Relaxed point defects in ZnMg2O3 (Cmc21)

Each is one defect in a periodic cell, named by the atoms that it adds and removes. Nearby atoms may have rearranged, and its site needn't be the most stable one. Unless it was free, the lattice is the bulk crystal's, which may come from another functional.

One interstitial O atom (Mg24O37Zn12, charge -1, atomic moments summing to 0.9 μB), relaxed in r2SCAN:
73
Lattice="9.7816 0 0 0 0 -10.2617 4.8908 8.4682 -5.1308" pbc="T T T"
O 6.528 7.532 -13.476
O 9.781 7.503 -13.489
O 13.034 7.531 -13.475
Zn 4.891 6.612 -12.853
Mg 8.158 6.594 -12.892
Mg 11.403 6.595 -12.891
O 9.782 3.704 -10.905
O 4.888 6.598 -10.855
O 8.087 6.629 -10.947
O 11.47 6.63 -10.946
O 4.89 1.048 -10.782
O 3.189 3.807 -10.816
O 6.593 3.807 -10.818
Zn 9.78 1.849 -10.294
Zn 4.892 4.69 -10.279
Mg 6.508 7.517 -10.281
Mg 13.051 7.518 -10.28
Mg 3.226 1.924 -10.231
Mg 6.554 1.924 -10.232
Mg 8.264 4.777 -10.157
Mg 11.299 4.776 -10.156
Zn 9.778 7.489 -10.204
O 9.782 5.797 -9.137
O 3.269 1.836 -8.261
O 6.516 1.838 -8.262
O 9.782 1.839 -8.294
O 4.89 4.668 -8.28
O 6.568 7.498 -8.306
O 12.991 7.497 -8.305
O 9.778 7.852 -8.154
O 8.019 4.551 -8.134
O 11.542 4.55 -8.131
Mg 8.272 6.53 -7.795
Mg 11.286 6.531 -7.793
Mg 1.628 0.925 -7.705
Zn 4.894 0.87 -7.694
Mg 8.155 0.925 -7.705
Zn 9.779 3.754 -7.716
Zn 4.889 6.567 -7.738
Mg 3.348 3.681 -7.632
Mg 6.433 3.682 -7.632
O 8.158 6.568 -5.79
O 11.396 6.568 -5.788
O 1.643 0.925 -5.724
O 4.889 0.903 -5.686
O 8.136 0.926 -5.724
O 3.293 3.711 -5.673
O 6.488 3.712 -5.672
O 9.78 3.738 -5.708
O 4.887 6.572 -5.734
Mg 8.144 4.683 -5.214
Mg 11.417 4.683 -5.214
Mg 6.534 7.497 -5.192
Mg 13.022 7.497 -5.191
Zn 9.777 7.567 -5.233
Mg 3.264 1.846 -5.094
Mg 6.515 1.846 -5.094
Zn 9.782 1.865 -5.139
Zn 4.891 4.698 -5.082
O 8.156 4.732 -3.23
O 11.406 4.733 -3.231
O 9.78 1.828 -3.148
O 3.198 1.968 -3.13
O 6.578 1.967 -3.129
O 4.89 4.699 -3.09
Mg 1.641 0.915 -2.569
Mg 8.137 0.915 -2.571
Zn 9.78 3.762 -2.622
Zn 4.888 1.198 -2.489
Mg 3.208 3.832 -2.533
Mg 6.572 3.832 -2.534
O 1.657 0.914 -0.6
O 8.121 0.912 -0.601

One interstitial Mg atom (Mg25O36Zn12, charge +2), loosely relaxed in r2SCAN:
73
Lattice="9.7816 0 0 0 0 -10.2617 4.8908 8.4682 -5.1308" pbc="T T T"
O 6.537 7.31 -13.524
O 9.768 7.548 -13.411
O 13.043 7.566 -13.422
Zn 4.844 6.521 -12.875
Mg 8.193 6.525 -12.864
Mg 11.413 6.635 -12.807
O 6.524 3.742 -10.947
O 4.9 6.646 -10.89
O 8.124 6.624 -10.898
O 8.152 0.946 -10.815
O 4.88 0.954 -10.807
O 3.263 3.767 -10.755
O 9.765 3.785 -10.776
O 11.424 6.566 -10.834
O 1.637 0.867 -10.698
Mg 8.087 4.742 -10.372
Zn 4.962 4.756 -10.36
Mg 6.514 1.895 -10.269
Zn 9.769 1.892 -10.258
Zn 9.785 7.514 -10.279
Mg 13.036 7.518 -10.269
Mg 6.517 7.592 -10.316
Mg 3.27 1.878 -10.23
Mg 11.404 4.708 -10.248
O 5.027 4.805 -8.366
O 8.013 4.815 -8.401
O 6.537 1.922 -8.283
O 9.801 7.51 -8.284
O 13.013 7.532 -8.293
O 6.542 7.637 -8.327
O 3.137 1.961 -8.213
O 9.894 1.95 -8.18
O 11.419 4.606 -8.21
Mg 1.636 0.668 -8.005
Mg 3.468 3.902 -7.909
Zn 9.56 3.933 -7.939
Zn 4.914 6.673 -7.764
Mg 8.136 6.658 -7.754
Zn 4.893 0.962 -7.69
Mg 8.178 0.971 -7.699
Mg 6.522 3.788 -7.695
Mg 11.41 6.577 -7.674
Mg 11.365 2.783 -6.849
O 1.65 1.037 -5.867
O 3.131 3.673 -5.855
O 9.895 3.706 -5.817
O 4.842 6.537 -5.775
O 8.177 6.51 -5.79
O 4.901 0.945 -5.712
O 8.139 0.928 -5.729
O 6.542 3.744 -5.726
O 11.426 6.594 -5.705
Mg 8.215 4.646 -5.167
Zn 4.862 4.661 -5.187
Mg 6.518 7.367 -5.219
Mg 6.524 1.859 -5.135
Zn 9.764 7.522 -5.148
Mg 13.051 7.531 -5.133
Mg 3.332 1.825 -5.029
Zn 9.703 1.797 -5.017
Mg 11.426 4.786 -5.036
O 6.537 1.865 -3.17
O 4.84 4.636 -3.207
O 8.193 4.657 -3.195
O 3.241 1.887 -3.08
O 9.795 1.859 -3.081
O 11.436 4.728 -3.094
Mg 6.517 3.752 -2.654
Zn 4.923 0.929 -2.541
Mg 8.135 0.933 -2.533
Mg 3.259 3.76 -2.483
Zn 9.801 3.76 -2.525
Mg 1.634 0.962 -2.45

One interstitial Zn atom (Mg24O36Zn13, charge +2), loosely relaxed in r2SCAN:
73
Lattice="9.7816 0 0 0 0 -10.2617 4.8908 8.4682 -5.1308" pbc="T T T"
O 6.547 7.512 -13.38
O 9.741 7.563 -13.428
O 13.061 7.587 -13.446
Mg 11.411 6.716 -12.873
Zn 4.881 6.588 -12.824
Mg 8.165 6.577 -12.791
O 11.425 6.774 -10.915
O 1.65 0.969 -10.794
O 3.187 3.708 -10.778
O 6.543 3.73 -10.815
O 8.162 6.548 -10.82
O 4.881 6.576 -10.828
O 9.888 3.704 -10.726
Zn 9.625 1.701 -10.551
Mg 11.447 4.942 -10.526
Mg 3.418 1.773 -10.393
Zn 9.746 7.585 -10.26
Mg 13.08 7.577 -10.268
Mg 6.52 1.862 -10.236
Zn 4.903 4.698 -10.236
Mg 8.177 4.674 -10.231
Mg 6.525 7.468 -10.216
Zn 11.291 2.869 -9.266
O 3.128 1.962 -8.357
O 11.428 4.643 -8.37
O 6.536 1.903 -8.265
O 9.859 1.914 -8.282
O 4.904 4.702 -8.254
O 8.142 4.712 -8.261
O 9.787 7.484 -8.274
O 13.013 7.496 -8.302
O 6.535 7.526 -8.249
Zn 4.893 0.959 -7.708
Mg 8.186 0.977 -7.695
Mg 6.519 3.785 -7.67
Mg 11.406 6.55 -7.704
Zn 4.887 6.601 -7.686
Mg 8.148 6.591 -7.669
Mg 1.635 0.84 -7.559
Mg 3.337 3.826 -7.572
Zn 9.67 3.846 -7.503
O 4.85 1.001 -5.738
O 8.175 0.979 -5.721
O 6.539 3.775 -5.704
O 11.427 6.495 -5.722
O 4.901 6.597 -5.695
O 8.13 6.562 -5.696
O 1.652 0.908 -5.619
O 3.24 3.753 -5.629
O 9.793 3.777 -5.584
Mg 6.514 1.894 -5.167
Zn 9.796 7.454 -5.158
Zn 9.794 1.866 -5.06
Zn 4.915 4.713 -5.09
Mg 8.132 4.705 -5.052
Mg 6.522 7.505 -5.088
Mg 13.03 7.462 -5.148
Mg 3.261 1.881 -5.039
Mg 11.423 4.688 -4.999
O 6.522 1.903 -3.2
O 3.261 1.883 -3.062
O 4.893 4.693 -3.099
O 8.156 4.695 -3.078
O 9.772 1.856 -3.039
O 11.431 4.763 -2.992
Mg 1.641 0.918 -2.556
Zn 4.94 0.91 -2.61
Mg 8.089 0.903 -2.637
Zn 9.781 3.759 -2.551
Mg 3.287 3.763 -2.525
Mg 6.516 3.753 -2.534
O 8.031 0.844 -0.658
O 4.988 0.866 -0.613

One interstitial Zn atom (Mg24O36Zn13, charge +1, atomic moments summing to 0.5 μB), loosely relaxed in r2SCAN:
73
Lattice="9.7816 0 0 0 0 -10.2617 4.8908 8.4682 -5.1308" pbc="T T T"
O 6.55 7.508 -13.379
O 9.746 7.556 -13.422
O 13.057 7.581 -13.444
Mg 11.411 6.707 -12.871
Zn 4.881 6.585 -12.823
Mg 8.167 6.575 -12.79
O 11.429 6.769 -10.913
O 1.659 0.949 -10.814
O 3.195 3.711 -10.79
O 6.547 3.731 -10.816
O 8.156 6.549 -10.82
O 4.884 6.578 -10.827
O 9.876 3.726 -10.74
Zn 9.63 1.709 -10.541
Mg 11.451 4.936 -10.512
Mg 3.41 1.778 -10.393
Zn 9.748 7.577 -10.258
Mg 13.081 7.573 -10.264
Mg 6.524 1.863 -10.233
Zn 4.901 4.694 -10.239
Mg 8.177 4.676 -10.229
Mg 6.525 7.469 -10.214
Zn 11.273 2.871 -9.248
O 3.132 1.96 -8.352
O 11.438 4.662 -8.368
O 6.54 1.9 -8.263
O 9.848 1.899 -8.257
O 4.908 4.703 -8.253
O 8.133 4.722 -8.26
O 6.539 7.527 -8.252
O 9.788 7.487 -8.271
O 13.013 7.501 -8.301
Zn 4.886 0.961 -7.71
Mg 8.181 0.97 -7.689
Mg 6.52 3.781 -7.672
Zn 4.888 6.603 -7.685
Mg 8.149 6.595 -7.665
Mg 11.408 6.557 -7.697
Mg 1.636 0.838 -7.56
Mg 3.337 3.826 -7.579
Zn 9.667 3.845 -7.507
O 4.854 0.995 -5.731
O 8.166 0.971 -5.715
O 6.539 3.771 -5.707
O 11.43 6.499 -5.717
O 4.902 6.596 -5.693
O 8.129 6.56 -5.694
O 1.655 0.902 -5.621
O 3.239 3.751 -5.634
O 9.788 3.782 -5.58
Mg 6.512 1.893 -5.165
Zn 9.794 7.459 -5.153
Zn 9.792 1.867 -5.07
Zn 4.913 4.71 -5.093
Mg 8.129 4.705 -5.056
Mg 6.523 7.506 -5.087
Mg 13.033 7.467 -5.146
Mg 3.261 1.879 -5.048
Mg 11.421 4.688 -5.006
O 6.525 1.905 -3.199
O 3.261 1.885 -3.073
O 9.772 1.856 -3.051
O 4.897 4.69 -3.101
O 8.149 4.7 -3.086
O 11.437 4.764 -3.007
Mg 1.64 0.921 -2.564
Zn 4.938 0.914 -2.606
Mg 8.095 0.909 -2.635
Zn 9.78 3.762 -2.552
Mg 3.286 3.764 -2.53
Mg 6.518 3.753 -2.532
O 8.029 0.842 -0.662
O 4.986 0.871 -0.61

O in place of one Mg atom (Mg23O37Zn12, charge +2), loosely relaxed in r2SCAN:
72
Lattice="9.7816 0 0 0 0 -10.2617 4.8908 8.4682 -5.1308" pbc="T T T"
O 9.781 7.519 -13.4
O 13.016 7.541 -13.402
O 6.543 7.56 -13.423
Zn 4.887 6.611 -12.855
Mg 8.143 6.589 -12.805
Mg 11.416 6.574 -12.807
O 6.509 3.751 -10.853
O 9.755 3.773 -10.855
O 3.28 3.915 -10.932
O 4.892 6.599 -10.857
O 11.411 6.55 -10.834
O 8.123 6.582 -10.842
O 3.323 1.54 -10.425
Mg 6.387 1.908 -10.26
Zn 4.89 4.728 -10.283
Mg 8.12 4.72 -10.27
Zn 9.774 7.477 -10.261
Mg 13.031 7.509 -10.256
Zn 9.438 2.038 -10.17
Mg 11.384 4.671 -10.25
Mg 6.513 7.508 -10.236
O 6.489 1.875 -8.306
O 9.753 1.854 -8.29
O 4.908 4.724 -8.302
O 8.136 4.683 -8.301
O 11.409 4.712 -8.286
O 6.549 7.545 -8.257
O 9.769 7.513 -8.255
O 13.024 7.535 -8.284
O 3.256 1.876 -7.856
Mg 8.11 0.935 -7.669
Mg 3.273 3.817 -7.735
Mg 6.507 3.761 -7.702
Zn 9.781 3.778 -7.682
Zn 4.888 6.61 -7.707
Mg 8.148 6.552 -7.7
Mg 11.41 6.59 -7.707
Mg 1.572 0.933 -7.642
Zn 4.904 0.915 -7.637
O 1.589 0.921 -5.652
O 8.122 0.927 -5.698
O 6.522 3.74 -5.723
O 9.785 3.746 -5.699
O 3.273 3.839 -5.749
O 8.148 6.497 -5.728
O 11.403 6.605 -5.725
O 4.911 6.668 -5.707
O 4.925 0.907 -5.642
Mg 3.263 1.918 -5.314
Zn 4.916 4.739 -5.166
Mg 11.402 4.704 -5.15
Mg 6.526 1.882 -5.102
Zn 9.741 1.874 -5.102
Mg 8.15 4.639 -5.118
Mg 6.584 7.432 -5.099
Zn 9.747 7.353 -5.082
Mg 13.031 7.521 -5.108
O 3.269 1.96 -3.31
O 4.911 4.734 -3.179
O 11.411 4.721 -3.18
O 6.506 1.889 -3.108
O 9.785 1.856 -3.079
O 8.135 4.715 -3.147
Mg 1.706 0.981 -2.761
Zn 4.828 0.953 -2.827
Mg 8.137 0.93 -2.559
Mg 3.275 3.795 -2.64
Mg 6.51 3.785 -2.565
Zn 9.784 3.775 -2.599
O 2.201 0.88 -0.681
O 4.571 0.915 -0.63
O 8.019 0.933 -0.577

O in place of one Mg atom (Mg23O37Zn12, charge -2), loosely relaxed in r2SCAN:
72
Lattice="9.7816 0 0 0 0 -10.2617 4.8908 8.4682 -5.1308" pbc="T T T"
O 6.553 7.542 -13.438
O 9.816 7.499 -13.405
O 13.061 7.547 -13.409
Zn 4.922 6.581 -12.828
Mg 8.172 6.611 -12.838
Mg 11.446 6.587 -12.816
O 3.261 3.976 -10.928
O 8.141 6.607 -10.866
O 8.051 0.965 -10.818
O 6.561 3.782 -10.825
O 9.765 3.855 -10.825
O 4.925 6.635 -10.838
O 11.437 6.605 -10.842
Mg 6.429 1.899 -10.252
Zn 4.873 4.702 -10.285
Mg 11.442 4.715 -10.262
Zn 9.798 7.532 -10.251
Zn 9.568 2.04 -10.182
Mg 8.14 4.761 -10.245
Mg 6.534 7.543 -10.243
Mg 13.068 7.52 -10.245
O 6.557 1.913 -8.279
O 4.928 4.731 -8.272
O 8.148 4.731 -8.275
O 11.436 4.758 -8.281
O 6.575 7.545 -8.283
O 9.789 7.506 -8.274
O 13.059 7.561 -8.262
O 9.771 1.918 -8.235
Zn 4.912 0.934 -7.734
Mg 8.153 0.949 -7.68
Mg 1.634 0.952 -7.726
O 3.276 1.905 -7.716
Mg 3.288 3.805 -7.716
Mg 6.527 3.778 -7.685
Zn 9.81 3.82 -7.675
Zn 4.935 6.621 -7.674
Mg 8.177 6.608 -7.655
Mg 11.425 6.634 -7.661
O 1.577 0.899 -5.731
O 4.974 0.913 -5.692
O 8.144 0.925 -5.715
O 6.56 3.726 -5.715
O 9.803 3.776 -5.691
O 3.256 3.85 -5.723
O 4.918 6.546 -5.689
O 8.172 6.483 -5.697
O 11.465 6.573 -5.7
Mg 3.274 1.892 -5.42
Mg 6.58 7.512 -5.152
Zn 9.769 7.555 -5.159
Mg 6.535 1.862 -5.099
Zn 9.791 1.871 -5.135
Zn 4.907 4.678 -5.124
Mg 8.167 4.655 -5.095
Mg 11.428 4.719 -5.113
Mg 13.085 7.545 -5.133
O 3.273 1.921 -3.364
O 9.803 1.912 -3.158
O 11.435 4.721 -3.152
O 6.575 1.916 -3.149
O 4.929 4.693 -3.138
O 8.146 4.718 -3.126
Mg 1.717 0.989 -2.564
Zn 4.827 0.993 -2.565
Mg 3.287 3.727 -2.565
Zn 9.809 3.784 -2.565
Mg 8.185 0.973 -2.522
Mg 6.532 3.765 -2.531
O 0.861 0.686 -0.754
O 2.409 0.807 -0.667
O 5.033 0.848 -0.675

O in place of one Mg atom (Mg23O37Zn12, charge -4), loosely relaxed in r2SCAN:
72
Lattice="9.7816 0 0 0 0 -10.2617 4.8908 8.4682 -5.1308" pbc="T T T"
O 6.564 7.484 -13.365
O 9.855 7.51 -13.412
O 13.081 7.545 -13.448
Zn 4.927 6.536 -12.894
Mg 8.201 6.614 -12.87
Mg 11.493 6.596 -12.829
O 9.801 3.787 -10.856
O 3.316 3.983 -10.879
O 8.223 6.548 -10.911
O 4.918 6.636 -10.891
O 11.461 6.566 -10.861
O 6.559 3.828 -10.795
O 8.032 1.088 -10.629
Mg 6.573 7.532 -10.431
Zn 9.899 1.804 -10.268
Mg 11.46 4.655 -10.254
Mg 13.086 7.526 -10.267
Mg 6.389 1.954 -10.213
Mg 8.197 4.702 -10.235
Zn 4.894 4.774 -10.224
Zn 9.834 7.485 -10.245
O 1.885 1.156 -9.98
O 6.7 7.498 -8.502
O 8.16 4.745 -8.262
O 11.464 4.758 -8.27
O 9.83 7.488 -8.269
O 13.021 7.555 -8.317
O 6.509 1.956 -8.241
O 4.953 4.83 -8.203
O 9.742 1.969 -8.136
Mg 1.743 1.04 -8.004
Mg 8.15 0.971 -7.785
Mg 6.53 3.813 -7.652
Zn 9.824 3.821 -7.684
Mg 3.334 3.854 -7.663
Mg 8.193 6.623 -7.699
Mg 11.462 6.632 -7.667
Zn 4.957 0.917 -7.645
O 3.396 1.961 -7.568
Zn 5.009 6.784 -7.565
O 1.598 0.915 -5.817
O 8.149 0.904 -5.797
O 6.611 3.694 -5.687
O 3.243 3.843 -5.659
O 9.801 3.904 -5.697
O 8.115 6.64 -5.726
O 11.508 6.63 -5.701
O 5.017 0.898 -5.586
O 4.966 6.383 -5.498
Mg 3.272 1.875 -5.433
Zn 9.802 1.913 -5.315
Zn 9.794 7.61 -5.176
Mg 13.22 7.612 -5.199
Mg 6.456 7.731 -5.172
Mg 8.145 4.769 -5.124
Mg 11.452 4.772 -5.09
Mg 6.625 1.835 -5.046
Zn 4.933 4.56 -5.034
O 3.229 1.859 -3.293
O 9.793 2.028 -3.34
O 8.157 4.743 -3.158
O 6.678 1.875 -3.088
O 4.945 4.585 -3.059
O 11.479 4.734 -3.132
Mg 1.561 0.906 -2.723
Zn 4.888 0.985 -2.612
Zn 9.821 3.804 -2.588
Mg 3.287 3.671 -2.503
Mg 6.595 3.735 -2.496
Mg 8.395 0.928 -2.386
O 0.278 0.122 -1.482
O 5.015 0.899 -0.705

O in place of one Mg atom (Mg23O37Zn12, charge +1, atomic moments summing to 0.9 μB), loosely relaxed in r2SCAN:
72
Lattice="9.7816 0 0 0 0 -10.2617 4.8908 8.4682 -5.1308" pbc="T T T"
O 9.778 7.517 -13.411
O 13.017 7.542 -13.401
O 6.548 7.57 -13.423
Zn 4.895 6.62 -12.834
Mg 8.146 6.592 -12.813
Mg 11.408 6.587 -12.804
O 3.269 3.94 -10.97
O 6.509 3.735 -10.848
O 9.755 3.764 -10.842
O 11.418 6.547 -10.836
O 4.886 6.602 -10.842
O 8.123 6.562 -10.848
O 3.318 1.498 -10.455
Mg 6.376 1.884 -10.275
Zn 4.891 4.721 -10.276
Mg 8.116 4.705 -10.261
Zn 9.774 7.474 -10.261
Mg 13.031 7.516 -10.258
Zn 9.476 2.011 -10.175
Mg 11.384 4.672 -10.248
Mg 6.513 7.498 -10.242
O 6.493 1.868 -8.322
O 9.763 1.851 -8.286
O 4.898 4.721 -8.291
O 8.13 4.675 -8.292
O 11.411 4.712 -8.285
O 6.553 7.532 -8.269
O 9.764 7.496 -8.253
O 13.022 7.535 -8.284
Mg 8.111 0.938 -7.672
O 3.25 1.903 -7.697
Mg 6.494 3.748 -7.703
Mg 3.27 3.818 -7.68
Zn 9.784 3.775 -7.676
Mg 8.146 6.549 -7.689
Zn 4.892 6.61 -7.707
Mg 11.406 6.59 -7.704
Mg 1.597 0.942 -7.622
Zn 4.892 0.918 -7.639
O 8.117 0.932 -5.702
O 6.521 3.738 -5.726
O 9.782 3.749 -5.692
O 3.26 3.902 -5.703
O 8.144 6.49 -5.719
O 11.399 6.616 -5.724
O 4.924 6.689 -5.709
O 1.564 0.902 -5.628
O 4.946 0.895 -5.62
Mg 3.262 1.931 -5.42
Mg 6.521 1.883 -5.097
Zn 9.74 1.868 -5.091
Mg 8.143 4.639 -5.114
Mg 11.39 4.723 -5.13
Zn 4.918 4.755 -5.15
Zn 9.74 7.395 -5.101
Mg 6.594 7.466 -5.103
Mg 13.035 7.515 -5.108
O 3.271 1.969 -3.371
O 4.923 4.744 -3.16
O 11.397 4.732 -3.162
O 6.517 1.891 -3.104
O 9.786 1.855 -3.066
O 8.134 4.712 -3.142
Zn 4.817 0.952 -2.862
Mg 1.724 0.981 -2.797
Mg 3.277 3.789 -2.683
Mg 8.14 0.929 -2.556
Mg 6.509 3.783 -2.559
Zn 9.782 3.771 -2.587
O 2.175 0.851 -0.75
O 4.598 0.895 -0.689
O 8.033 0.927 -0.576

O in place of one Mg atom (Mg23O37Zn12, charge -1, atomic moments summing to 0.9 μB), loosely relaxed in r2SCAN:
72
Lattice="9.7816 0 0 0 0 -10.2617 4.8908 8.4682 -5.1308" pbc="T T T"
O 9.812 7.506 -13.412
O 6.545 7.556 -13.411
O 13.046 7.55 -13.406
Zn 4.899 6.594 -12.813
Mg 8.174 6.62 -12.822
Mg 11.435 6.585 -12.811
O 3.265 3.911 -10.927
O 8.143 6.603 -10.854
O 8.085 0.955 -10.824
O 6.56 3.777 -10.828
O 9.771 3.826 -10.826
O 4.908 6.609 -10.823
O 11.441 6.585 -10.84
Mg 6.449 1.903 -10.255
Zn 4.875 4.685 -10.276
Mg 11.44 4.7 -10.263
Zn 9.803 7.527 -10.255
Zn 9.55 2.037 -10.163
Mg 8.145 4.754 -10.248
Mg 6.526 7.519 -10.236
Mg 13.057 7.522 -10.237
O 6.552 1.912 -8.288
O 4.922 4.729 -8.272
O 8.151 4.724 -8.278
O 11.436 4.741 -8.288
O 6.573 7.547 -8.269
O 9.791 7.509 -8.273
O 13.054 7.56 -8.257
O 9.773 1.902 -8.237
Zn 4.913 0.936 -7.723
Mg 8.141 0.948 -7.671
Mg 1.619 0.951 -7.66
O 3.265 1.895 -7.712
Mg 3.286 3.801 -7.705
Mg 6.525 3.779 -7.685
Zn 9.809 3.817 -7.674
Zn 4.925 6.617 -7.679
Mg 8.179 6.599 -7.668
Mg 11.424 6.616 -7.676
O 1.573 0.896 -5.677
O 4.981 0.911 -5.691
O 8.141 0.926 -5.708
O 6.553 3.748 -5.713
O 9.797 3.783 -5.692
O 3.264 3.858 -5.715
O 8.165 6.524 -5.701
O 4.916 6.585 -5.687
O 11.455 6.567 -5.709
Mg 3.284 1.894 -5.424
Zn 9.797 7.537 -5.152
Mg 6.536 1.877 -5.104
Zn 9.773 1.886 -5.131
Zn 4.906 4.698 -5.12
Mg 8.166 4.676 -5.104
Mg 11.426 4.713 -5.11
Mg 6.57 7.473 -5.1
Mg 13.061 7.532 -5.122
O 3.288 1.927 -3.371
O 6.565 1.926 -3.149
O 9.788 1.914 -3.146
O 4.925 4.713 -3.133
O 8.142 4.737 -3.135
O 11.431 4.718 -3.146
Mg 1.706 1.002 -2.682
Zn 4.843 0.99 -2.617
Mg 3.29 3.735 -2.594
Zn 9.791 3.795 -2.573
Mg 8.167 0.973 -2.539
Mg 6.532 3.78 -2.537
O 0.985 0.725 -0.75
O 2.445 0.846 -0.712
O 5.06 0.833 -0.709

O in place of one Mg atom (Mg23O37Zn12, charge -3, atomic moments summing to 0.9 μB), loosely relaxed in r2SCAN:
72
Lattice="9.7816 0 0 0 0 -10.2617 4.8908 8.4682 -5.1308" pbc="T T T"
O 6.546 7.485 -13.364
O 9.845 7.501 -13.405
O 13.062 7.52 -13.419
Mg 8.194 6.605 -12.86
Zn 4.911 6.536 -12.846
Mg 11.47 6.575 -12.795
O 9.81 3.773 -10.851
O 3.314 3.97 -10.911
O 4.911 6.622 -10.858
O 8.212 6.554 -10.897
O 6.571 3.805 -10.819
O 11.467 6.576 -10.823
O 8.042 1.012 -10.659
Mg 6.564 7.51 -10.403
Mg 11.47 4.659 -10.262
Zn 9.889 1.838 -10.246
Mg 6.405 1.927 -10.238
Zn 4.902 4.73 -10.236
Mg 8.198 4.699 -10.247
Zn 9.829 7.503 -10.244
Mg 13.092 7.53 -10.223
O 1.972 1.207 -9.903
O 6.641 7.495 -8.461
O 6.508 1.939 -8.263
O 8.156 4.749 -8.274
O 11.467 4.756 -8.282
O 9.83 7.495 -8.268
O 9.718 1.948 -8.18
O 4.951 4.787 -8.222
O 13.099 7.581 -8.235
Mg 1.67 0.998 -7.875
Mg 8.125 0.949 -7.767
Zn 4.941 0.918 -7.675
Mg 3.323 3.832 -7.684
Mg 6.538 3.794 -7.669
Zn 9.818 3.825 -7.711
Mg 8.188 6.626 -7.695
Mg 11.473 6.635 -7.671
O 3.342 1.93 -7.621
Zn 5.022 6.72 -7.591
O 1.583 0.911 -5.764
O 8.126 0.895 -5.788
O 6.593 3.718 -5.697
O 3.258 3.85 -5.685
O 9.792 3.876 -5.726
O 8.117 6.628 -5.719
O 11.476 6.594 -5.706
O 5.008 0.906 -5.624
O 4.938 6.487 -5.603
Mg 3.283 1.883 -5.439
Zn 9.753 1.916 -5.32
Zn 9.799 7.591 -5.167
Mg 6.6 1.852 -5.054
Zn 4.931 4.642 -5.087
Mg 11.436 4.74 -5.104
Mg 8.153 4.755 -5.127
Mg 13.121 7.559 -5.14
Mg 6.518 7.71 -5.141
O 9.773 2.006 -3.357
O 3.27 1.882 -3.333
O 8.164 4.736 -3.159
O 6.67 1.874 -3.092
O 4.949 4.626 -3.109
O 11.468 4.719 -3.142
Mg 1.606 0.951 -2.86
Zn 4.896 0.984 -2.594
Zn 9.818 3.787 -2.591
Mg 3.302 3.693 -2.539
Mg 6.583 3.745 -2.523
Mg 8.386 0.972 -2.373
O 0.603 0.401 -1.308
O 4.992 0.887 -0.686

O in place of one Zn atom (Mg24O37Zn11, charge +2), loosely relaxed in r2SCAN:
72
Lattice="9.7816 0 0 0 0 -10.2617 4.8908 8.4682 -5.1308" pbc="T T T"
O 6.528 7.529 -13.416
O 9.784 7.517 -13.407
O 13.039 7.53 -13.418
Zn 4.89 6.581 -12.828
Mg 8.16 6.585 -12.824
Mg 11.407 6.585 -12.827
O 3.26 3.747 -10.864
O 6.52 3.751 -10.862
O 11.407 6.532 -10.851
O 8.15 6.535 -10.847
O 4.889 6.596 -10.847
O 9.78 3.495 -10.405
Mg 3.32 1.891 -10.257
Mg 6.462 1.896 -10.257
Zn 4.889 4.716 -10.284
Mg 6.521 7.538 -10.298
Zn 9.779 7.506 -10.259
Mg 13.036 7.534 -10.3
Mg 8.044 4.714 -10.186
Mg 11.519 4.712 -10.184
O 9.774 2.175 -9.985
O 9.782 2.07 -8.49
O 3.275 1.926 -8.293
O 6.509 1.927 -8.293
O 4.891 4.72 -8.299
O 9.783 7.515 -8.277
O 6.524 7.561 -8.319
O 13.042 7.558 -8.325
O 8.106 4.748 -8.239
O 11.454 4.745 -8.238
Mg 1.697 0.933 -7.779
Mg 8.086 0.933 -7.78
Zn 4.891 0.93 -7.707
Mg 3.295 3.785 -7.66
Mg 6.486 3.785 -7.661
Zn 4.893 6.616 -7.737
Mg 8.133 6.648 -7.682
Mg 11.432 6.645 -7.683
Zn 9.777 4.002 -7.614
O 1.623 0.945 -5.816
O 8.148 0.94 -5.819
O 4.888 0.918 -5.725
O 3.257 3.744 -5.701
O 6.529 3.743 -5.701
O 9.781 3.762 -5.674
O 4.893 6.565 -5.74
O 8.144 6.564 -5.71
O 11.42 6.562 -5.71
Zn 9.772 1.831 -5.174
Mg 3.259 1.861 -5.152
Mg 6.519 1.859 -5.155
Zn 4.894 4.688 -5.133
Mg 8.128 4.7 -5.128
Mg 11.438 4.698 -5.132
Mg 6.505 7.474 -5.123
Zn 9.785 7.509 -5.144
Mg 13.059 7.471 -5.124
O 3.241 1.885 -3.18
O 6.538 1.881 -3.181
O 9.782 1.853 -3.168
O 4.894 4.701 -3.146
O 8.157 4.694 -3.128
O 11.416 4.695 -3.133
Zn 9.789 3.726 -2.866
Zn 4.886 0.95 -2.604
Mg 8.155 0.947 -2.563
Mg 1.629 0.951 -2.557
Mg 3.278 3.75 -2.58
Mg 6.509 3.749 -2.579
O 1.816 0.842 -0.607
O 7.969 0.845 -0.608
O 4.893 0.915 -0.612
